Relaxed structures: TiAl3

The amount of In in TiAl3 was varied, by putting it in place of one Al atom (site 3 of 5) in cells of 32 and 16 atoms. In each cell the atoms and the lattice relaxed.

In substituting for Al (site 3 of 5) in TiAl3 (I4/mmm), 4.17% In, relaxed in r2SCAN:
32
Lattice="3.8786 3.8786 0 3.8707 -3.8707 0 -1.9393 -1.9393 -16.8696" pbc="T T T"
Ti 1.935 -1.935 -14.938
Ti 1.939 1.939 -14.93
Al 0 0 -14.799
Al 3.875 0.004 -14.799
Al 1.934 -3.853 -12.754
Al 0.017 -1.937 -12.754
Al 3.853 -1.934 -12.754
Al 1.937 -0.017 -12.754
Ti 0 0 -10.583
Ti 3.875 0.004 -10.583
Al 1.935 -1.935 -10.547
In 1.939 1.939 -10.55
Al 1.933 -3.852 -8.378
Al 0.018 -1.937 -8.378
Al 3.852 -1.933 -8.378
Al 1.937 -0.018 -8.378
Ti 1.935 -1.935 -6.255
Al 0 0 -6.284
Al 3.875 0.004 -6.285
Ti 1.939 1.939 -6.269
Al 3.873 -1.933 -4.156
Al 1.937 0.002 -4.156
Al 5.812 0.005 -4.156
Al 3.876 1.941 -4.156
Al 1.935 -1.935 -2.107
Al 1.939 1.939 -2.107
Ti 0 0 -1.964
Ti 3.875 0.004 -1.964
Al 3.873 -1.934 -0.015
Al 1.937 0.002 -0.015
Al 5.813 0.006 -0.015
Al 3.877 1.942 -0.015

In substituting for Al (site 3 of 5) in TiAl3 (I4/mmm), 4.17% In, relaxed in PBEsol:
32
Lattice="3.8685 3.8685 0 3.8613 -3.8613 0 -1.9343 -1.9343 -16.8497" pbc="T T T"
Ti 1.931 -1.931 -14.921
Ti 1.934 1.934 -14.913
Al 0 0 -14.782
Al 3.865 0.004 -14.782
Al 1.929 -3.845 -12.735
Al 0.016 -1.932 -12.735
Al 3.845 -1.929 -12.735
Al 1.932 -0.016 -12.735
Ti 0 0 -10.571
Ti 3.865 0.004 -10.571
Al 1.931 -1.931 -10.535
In 1.934 1.934 -10.536
Al 1.929 -3.844 -8.37
Al 0.017 -1.932 -8.37
Al 3.844 -1.929 -8.37
Al 1.932 -0.017 -8.37
Al 0 0 -6.279
Al 3.865 0.004 -6.279
Ti 1.934 1.934 -6.262
Ti 1.931 -1.931 -6.249
Al 3.864 -1.929 -4.153
Al 1.933 0.002 -4.153
Al 5.797 0.005 -4.153
Al 3.866 1.936 -4.153
Al 1.931 -1.931 -2.101
Al 1.934 1.934 -2.102
Ti 0 0 -1.96
Ti 3.865 0.004 -1.959
Al 3.863 -1.93 -0.015
Al 1.932 0.002 -0.015
Al 5.798 0.005 -0.015
Al 3.867 1.937 -0.015

In substituting for Al (site 3 of 5) in TiAl3 (I4/mmm), 4.17% In, relaxed in HISS:
32
Lattice="3.8601 3.8601 0 3.852 -3.852 0 -1.93 -1.93 -16.8597" pbc="T T T"
Ti 1.926 -1.926 -14.936
Ti 1.93 1.93 -14.929
Al 0 0 -14.796
Al 3.856 0.004 -14.796
Al 1.924 -3.836 -12.752
Al 0.016 -1.928 -12.752
Al 3.836 -1.924 -12.752
Al 1.928 -0.016 -12.752
Ti 0 0 -10.581
Ti 3.856 0.004 -10.582
Al 1.926 -1.926 -10.544
In 1.93 1.93 -10.545
Al 1.924 -3.835 -8.371
Al 0.017 -1.928 -8.371
Al 3.835 -1.924 -8.371
Al 1.928 -0.017 -8.371
Al 0 0 -6.278
Al 3.856 0.004 -6.278
Ti 1.93 1.93 -6.261
Ti 1.926 -1.926 -6.249
Al 3.854 -1.924 -4.15
Al 1.928 0.002 -4.15
Al 5.784 0.006 -4.15
Al 3.858 1.932 -4.15
Al 1.926 -1.926 -2.099
Al 1.93 1.93 -2.099
Ti 0 0 -1.954
Ti 3.856 0.004 -1.955
Al 3.854 -1.924 -0.015
Al 1.928 0.002 -0.015
Al 5.784 0.006 -0.015
Al 3.858 1.933 -0.015

In substituting for Al (site 3 of 5) in TiAl3 (I4/mmm), 4.17% In, relaxed in HSE06:
32
Lattice="3.8749 3.8749 0 3.8666 -3.8666 0 -1.9375 -1.9375 -16.9122" pbc="T T T"
Ti 1.933 -1.933 -14.983
Ti 1.937 1.937 -14.976
Al 0 0 -14.841
Al 3.871 0.004 -14.841
Al 1.931 -3.851 -12.789
Al 0.016 -1.935 -12.789
Al 3.851 -1.931 -12.789
Al 1.935 -0.016 -12.789
Al 1.933 -1.933 -10.575
Ti 0 0 -10.613
Ti 3.871 0.004 -10.614
In 1.937 1.937 -10.576
Al 1.931 -3.849 -8.398
Al 0.017 -1.935 -8.398
Al 3.849 -1.931 -8.398
Al 1.935 -0.017 -8.398
Ti 1.933 -1.933 -6.269
Al 0 0 -6.299
Al 3.871 0.004 -6.3
Ti 1.937 1.937 -6.281
Al 3.869 -1.931 -4.165
Al 1.936 0.002 -4.165
Al 5.806 0.006 -4.165
Al 3.873 1.939 -4.165
Al 1.933 -1.933 -2.107
Al 1.937 1.937 -2.107
Ti 0 0 -1.96
Ti 3.871 0.004 -1.96
Al 3.869 -1.932 -0.015
Al 1.935 0.002 -0.015
Al 5.807 0.006 -0.015
Al 3.873 1.94 -0.015

In substituting for Al (site 3 of 5) in TiAl3 (I4/mmm), 8.33% In, relaxed in r2SCAN:
16
Lattice="0 -3.8909 0 -3.8909 0 0 1.9454 -1.9454 -16.9746" pbc="T T T"
Ti -1.945 -1.945 -15.051
Al 0 -3.891 -14.927
Al -1.945 -3.891 -12.888
Al 0 -1.945 -12.888
Ti 0 -3.891 -10.653
In -1.945 -1.945 -10.611
Al -1.945 -3.891 -8.372
Al 0 -1.945 -8.372
Al 0 -3.891 -6.289
Ti -1.945 -1.945 -6.274
Al -1.945 -3.891 -4.168
Al 0 -1.945 -4.168
Al -1.945 -1.945 -2.119
Ti 0 -3.891 -1.98
Al -1.945 -3.891 -0.032
Al 0 -1.945 -0.032

In substituting for Al (site 3 of 5) in TiAl3 (I4/mmm), 8.33% In, relaxed in PBEsol:
16
Lattice="0 -3.8804 0 -3.8804 0 0 1.9402 -1.9402 -16.9466" pbc="T T T"
Ti -1.94 -1.94 -15.026
Al 0 -3.88 -14.9
Al -1.94 -3.88 -12.859
Al 0 -1.94 -12.859
Ti 0 -3.88 -10.635
In -1.94 -1.94 -10.594
Al -1.94 -3.88 -8.364
Al 0 -1.94 -8.364
Al 0 -3.88 -6.283
Ti -1.94 -1.94 -6.266
Al -1.94 -3.88 -4.163
Al 0 -1.94 -4.163
Al -1.94 -1.94 -2.114
Ti 0 -3.88 -1.974
Al -1.94 -3.88 -0.03
Al 0 -1.94 -0.03

In substituting for Al (site 3 of 5) in TiAl3 (I4/mmm), 8.33% In, relaxed in HISS:
16
Lattice="0 -3.8714 0 -3.8714 0 0 1.9357 -1.9357 -16.971" pbc="T T T"
Ti -1.936 -1.936 -15.053
Al 0 -3.871 -14.933
Al -1.936 -3.871 -12.891
Al 0 -1.936 -12.891
Ti 0 -3.871 -10.654
In -1.936 -1.936 -10.608
Al -1.936 -3.871 -8.368
Al 0 -1.936 -8.368
Al 0 -3.871 -6.284
Ti -1.936 -1.936 -6.271
Al -1.936 -3.871 -4.164
Al 0 -1.936 -4.164
Al -1.936 -1.936 -2.11
Ti 0 -3.871 -1.975
Al -1.936 -3.871 -0.031
Al 0 -1.936 -0.031

In substituting for Al (site 3 of 5) in TiAl3 (I4/mmm), 8.33% In, relaxed in HSE06:
16
Lattice="0 -3.886 0 -3.886 0 0 1.943 -1.943 -17.0257" pbc="T T T"
Ti -1.943 -1.943 -15.101
Al 0 -3.886 -14.977
Al -1.943 -3.886 -12.928
Al 0 -1.943 -12.928
Ti 0 -3.886 -10.688
In -1.943 -1.943 -10.641
Al -1.943 -3.886 -8.396
Al 0 -1.943 -8.396
Al 0 -3.886 -6.309
Ti -1.943 -1.943 -6.292
Al -1.943 -3.886 -4.179
Al 0 -1.943 -4.179
Al -1.943 -1.943 -2.12
Ti 0 -3.886 -1.981
Al -1.943 -3.886 -0.031
Al 0 -1.943 -0.031
